Relaxed crystal structures

Tl2SeO3 (P-3m1), relaxed in r2SCAN:
{"group": "P-3m1", "cell": {"a": 6.317, "c": 7.266}, "sites": [["Tl", "1a", 0, 0, 0], ["Tl", "1b", 0, 0, 0.5], ["Tl", "2d", "1/3", "2/3", 0.637], ["Se", "2d", "1/3", "2/3", 0.167], ["O", "6i", 0.1938, 0.3876, 0.2699]]}

TlBi(SeO3)2 (P-3m1), relaxed in r2SCAN:
{"group": "P-3m1", "cell": {"a": 5.946, "c": 7.354}, "sites": [["Tl", "1a", 0, 0, 0], ["Bi", "1b", 0, 0, 0.5], ["Se", "2d", "1/3", "2/3", 0.4054], ["O", "6i", 0.1839, 0.8161, 0.305]]}

TlLu(SeO3)2 (P-3m1), relaxed in r2SCAN:
{"group": "P-3m1", "cell": {"a": 5.801, "c": 7.225}, "sites": [["Tl", "1a", 0, 0, 0], ["Lu", "1b", 0, 0, 0.5], ["Se", "2d", "1/3", "2/3", 0.4212], ["O", "6i", 0.1799, 0.8201, 0.3203]]}

RbTlSeO3 (P-3m1), relaxed in r2SCAN:
{"group": "P-3m1", "cell": {"a": 6.318, "c": 7.367}, "sites": [["Tl", "1a", 0, 0, 0], ["Tl", "1b", 0, 0, 0.5], ["Rb", "2d", "1/3", "2/3", 0.6506], ["Se", "2d", "1/3", "2/3", 0.1684], ["O", "6i", 0.1932, 0.3864, 0.2679]]}

KTlSeO3 (P-3), relaxed in r2SCAN:
{"group": "P-3", "cell": {"a": 6.276, "c": 7.044}, "sites": [["Tl", "1a", 0, 0, 0], ["Tl", "1b", 0, 0, 0.5], ["K", "2d", "1/3", "2/3", 0.635], ["Se", "2d", "1/3", "2/3", 0.1616], ["O", "6g", 0.2836, 0.4012, 0.2664]]}

KTlSeO3 (P63), relaxed in r2SCAN:
{"group": "P6_3", "cell": {"a": 6.309, "c": 7.001}, "sites": [["Tl", "2a", 0, 0, 0.475], ["K", "2b", "1/3", "2/3", 0.664], ["Se", "2b", "1/3", "2/3", 0.1938], ["O", "6c", 0.3085, 0.4118, 0.2996]]}

RbTlSeO3 (P-3), relaxed in r2SCAN:
{"group": "P-3", "cell": {"a": 6.331, "c": 7.308}, "sites": [["Tl", "1a", 0, 0, 0], ["Tl", "1b", 0, 0, 0.5], ["Rb", "2d", "1/3", "2/3", 0.6485], ["Se", "2d", "1/3", "2/3", 0.1667], ["O", "6g", 0.235, 0.3904, 0.2667]]}
